Relaxed structures: AgHg2InS4

Films of AgHg2InS4 with (010) faces were cut to different thicknesses. Each has the bulk's composition, and bare surfaces. Indices refer to the conventional cell of the ordered crystal (Cm). The in-plane lattice was held at the bulk's, and all atoms relaxed.

The (010) surface of AgHg2InS4 (Cm), 4.1 Å film, relaxed in r2SCAN:
16
Lattice="13.5755 -0.0357 0 -0.161 7.2085 0 0 0 15.0575" pbc="T T F"
S 8.995 3.549 5.948
S 12.421 1.205 6.172
S 6.024 1.229 6.69
S 2.517 3.254 6.677
Hg 9.858 1.495 6.919
In 0.142 2.998 7.137
Ag 6.948 3.653 7.283
Hg 10.59 4.698 7.323
Hg 3.883 1.112 7.735
Ag 0.241 0.067 7.774
In 6.85 6.585 7.921
Hg 2.99 5.117 8.139
S 12.732 4.815 8.367
S 9.224 6.841 8.38
S 5.553 4.827 8.885
S 2.127 7.171 9.109

The (010) surface of AgHg2InS4 (Cm), 4.1 Å film, relaxed in PBEsol:
16
Lattice="13.4425 0 0 -0.1406 7.1207 0 0 0 15.0575" pbc="T T F"
S 8.885 3.515 6.012
S 12.309 1.203 6.131
S 2.507 3.231 6.629
S 5.966 1.254 6.695
Hg 9.859 1.489 6.932
In 0.148 2.956 7.148
Ag 6.875 3.612 7.323
Hg 10.443 4.703 7.392
Ag 0.224 0.052 7.735
Hg 3.792 1.143 7.666
In 6.799 6.516 7.91
Hg 3.068 5.049 8.126
S 12.617 4.814 8.363
S 9.158 6.792 8.429
S 5.517 4.763 8.927
S 2.093 7.075 9.045

The (010) surface of AgHg2InS4 (Cm), 6.2 Å film, relaxed in r2SCAN:
24
Lattice="13.5755 -0.0357 0 -0.161 7.2085 0 0 0 17.1151" pbc="T T F"
S 2.213 3.209 5.743
S 12.38 0.259 6.191
S 9.558 4.04 6.23
Hg 4.255 2.185 6.254
S 6.396 1.307 6.412
Hg 10.66 1.97 6.439
In 0.705 1.708 6.84
Ag 7.197 3.666 7.088
In 6.78 0.047 8.558
S 2.038 0.264 8.558
S 9.288 0.272 8.558
S 13.141 3.271 8.558
Hg 9.558 4.862 8.558
S 5.7 4.997 8.558
Hg 0.793 5.341 8.558
Ag 11.759 6.918 8.558
Ag 7.197 3.666 10.027
In 0.705 1.708 10.275
S 6.396 1.307 10.703
Hg 10.66 1.97 10.676
S 12.38 0.259 10.924
Hg 4.255 2.185 10.861
S 9.558 4.04 10.885
S 2.213 3.209 11.372

The (010) surface of AgHg2InS4 (Cm), 6.2 Å film, relaxed in PBEsol:
24
Lattice="13.4425 0 0 -0.1406 7.1207 0 0 0 17.1151" pbc="T T F"
S 2.15 3.358 6.103
S 12.256 0.191 6.206
S 9.495 3.992 6.249
S 6.317 1.374 6.426
Hg 4.205 2.314 6.435
Hg 10.531 1.892 6.518
In 0.664 1.634 6.908
Ag 7.19 3.662 7.1
In 6.724 0.113 8.558
S 2.046 0.174 8.558
S 9.242 0.312 8.558
S 12.871 3.198 8.558
Hg 9.51 4.836 8.558
S 5.702 4.958 8.558
Hg 0.861 5.126 8.558
Ag 11.748 6.78 8.558
Ag 7.19 3.662 10.015
In 0.664 1.634 10.207
Hg 10.531 1.892 10.597
S 6.317 1.374 10.689
Hg 4.205 2.314 10.68
S 12.256 0.191 10.909
S 9.495 3.992 10.866
S 2.15 3.358 11.012

The (010) surface of AgHg2InS4 (Cm), 8.2 Å film, relaxed in r2SCAN:
32
Lattice="13.5755 -0.0357 0 -0.161 7.2085 0 0 0 19.1726" pbc="T T F"
S 6.068 0.849 6.244
S 9.131 3.845 6.23
S 12.653 0.822 6.293
Hg 10.619 2.044 6.415
S 2.356 3.593 6.593
Hg 3.971 1.843 6.707
Ag 6.886 3.088 7.066
In 0.262 2.668 7.38
S 9.082 7.172 8.33
S 2.547 0.081 8.36
In 6.585 7.023 8.37
S 12.67 4.418 8.64
Hg 9.522 4.567 8.556
S 5.748 4.682 8.613
Ag 13.412 6.958 8.553
Hg 3.159 4.925 8.842
Hg 10.027 1.303 10.331
S 5.963 0.831 10.533
Hg 2.814 0.981 10.617
S 12.616 1.06 10.56
Ag 6.705 3.372 10.62
In 13.453 3.401 10.803
S 2.375 3.586 10.842
S 9.254 3.667 10.813
In 6.969 6.254 11.793
Ag 0.017 6.71 12.107
Hg 10.679 5.43 12.465
S 9.064 7.179 12.58
Hg 3.751 5.667 12.758
S 2.424 0.259 12.942
S 5.784 4.444 12.88
S 12.775 4.435 12.929

The (010) surface of AgHg2InS4 (Cm), 8.2 Å film, relaxed in PBEsol:
32
Lattice="13.4425 0 0 -0.1406 7.1207 0 0 0 19.1726" pbc="T T F"
S 6.024 0.897 6.241
S 12.527 0.801 6.314
S 9.016 3.771 6.289
Hg 10.458 1.944 6.507
S 2.306 3.539 6.642
Hg 3.893 1.764 6.781
Ag 6.801 3.075 7.126
In 0.217 2.611 7.463
S 9.197 0.013 8.34
S 2.524 0.09 8.396
In 6.56 6.991 8.36
Hg 9.575 4.598 8.541
Ag -0.117 6.964 8.531
S 5.723 4.654 8.646
S 12.54 4.482 8.671
Hg 3.156 4.854 8.778
Hg 9.947 1.293 10.394
S 5.89 0.921 10.501
S 12.515 1.093 10.527
Hg 2.924 1.038 10.632
Ag 6.674 3.403 10.642
In 13.352 3.43 10.813
S 2.405 3.574 10.833
S 9.175 3.651 10.776
In 6.868 6.172 11.709
Ag 0.009 6.635 12.046
Hg 10.544 5.325 12.392
S 8.957 7.099 12.531
Hg 3.666 5.504 12.666
S 2.365 0.21 12.884
S 5.735 4.361 12.858
S 12.675 4.458 12.931

The (010) surface of AgHg2InS4 (Cm), 10.3 Å film, relaxed in r2SCAN:
40
Lattice="13.5755 -0.0357 0 -0.161 7.2085 0 0 0 21.2301" pbc="T T F"
S 9.338 3.831 6.223
S 12.658 0.516 6.333
S 2.346 3.657 6.339
S 6.25 1.097 6.408
Hg 10.794 2 6.498
Hg 4.196 2.19 6.539
Ag 7.051 3.41 7.177
In 0.664 2.12 7.336
S 2.407 0.412 8.328
S 12.756 3.858 8.42
S 9.179 0.077 8.461
Hg 9.508 4.796 8.496
Hg 3.016 5.084 8.463
Ag 12.965 6.372 8.532
In 6.686 0.014 8.601
S 5.621 4.923 8.561
S 12.717 0.609 10.615
Hg 10.188 1.036 10.615
Hg 3.074 1.14 10.615
S 5.794 1.237 10.615
In 13.42 3.043 10.615
S 9.277 3.529 10.615
Ag 6.69 3.715 10.615
S 2.322 3.761 10.615
In 6.686 0.014 12.629
Hg 9.508 4.796 12.735
S 5.621 4.923 12.669
Ag 12.965 6.372 12.698
S 9.179 0.077 12.769
S 12.756 3.858 12.81
Hg 3.016 5.084 12.767
S 2.407 0.412 12.902
In 0.664 2.12 13.894
Ag 7.051 3.41 14.054
Hg 10.794 2 14.732
Hg 4.196 2.19 14.691
S 6.25 1.097 14.822
S 12.658 0.516 14.897
S 2.346 3.657 14.891
S 9.338 3.831 15.007

The (010) surface of AgHg2InS4 (Cm), 10.3 Å film, relaxed in PBEsol:
40
Lattice="13.4425 0 0 -0.1406 7.1207 0 0 0 21.2301" pbc="T T F"
S 9.2 3.755 6.268
S 12.542 0.501 6.379
S 6.22 1.104 6.423
S 2.326 3.635 6.392
Hg 10.645 1.929 6.583
Hg 4.148 2.145 6.615
Ag 6.953 3.372 7.241
In 0.641 2.104 7.385
S 2.44 0.453 8.356
S 12.584 3.877 8.444
S 9.141 0.099 8.471
Hg 9.448 4.747 8.502
Hg 2.969 5.073 8.466
Ag 12.833 6.343 8.536
In 6.648 0.024 8.609
S 5.575 4.864 8.603
S 12.623 0.598 10.615
Hg 10.114 1.072 10.615
Hg 3.154 1.249 10.615
S 5.791 1.282 10.615
In 13.3 3.039 10.615
S 9.179 3.503 10.615
Ag 6.649 3.706 10.615
S 2.313 3.755 10.615
In 6.648 0.024 12.621
S 5.575 4.864 12.627
Hg 9.448 4.747 12.728
Ag 12.833 6.343 12.694
S 9.141 0.099 12.759
S 12.584 3.877 12.786
Hg 2.969 5.073 12.764
S 2.44 0.453 12.874
In 0.641 2.104 13.845
Ag 6.953 3.372 13.989
Hg 10.645 1.929 14.648
Hg 4.148 2.145 14.615
S 6.22 1.104 14.807
S 2.326 3.635 14.839
S 12.542 0.501 14.851
S 9.2 3.755 14.962
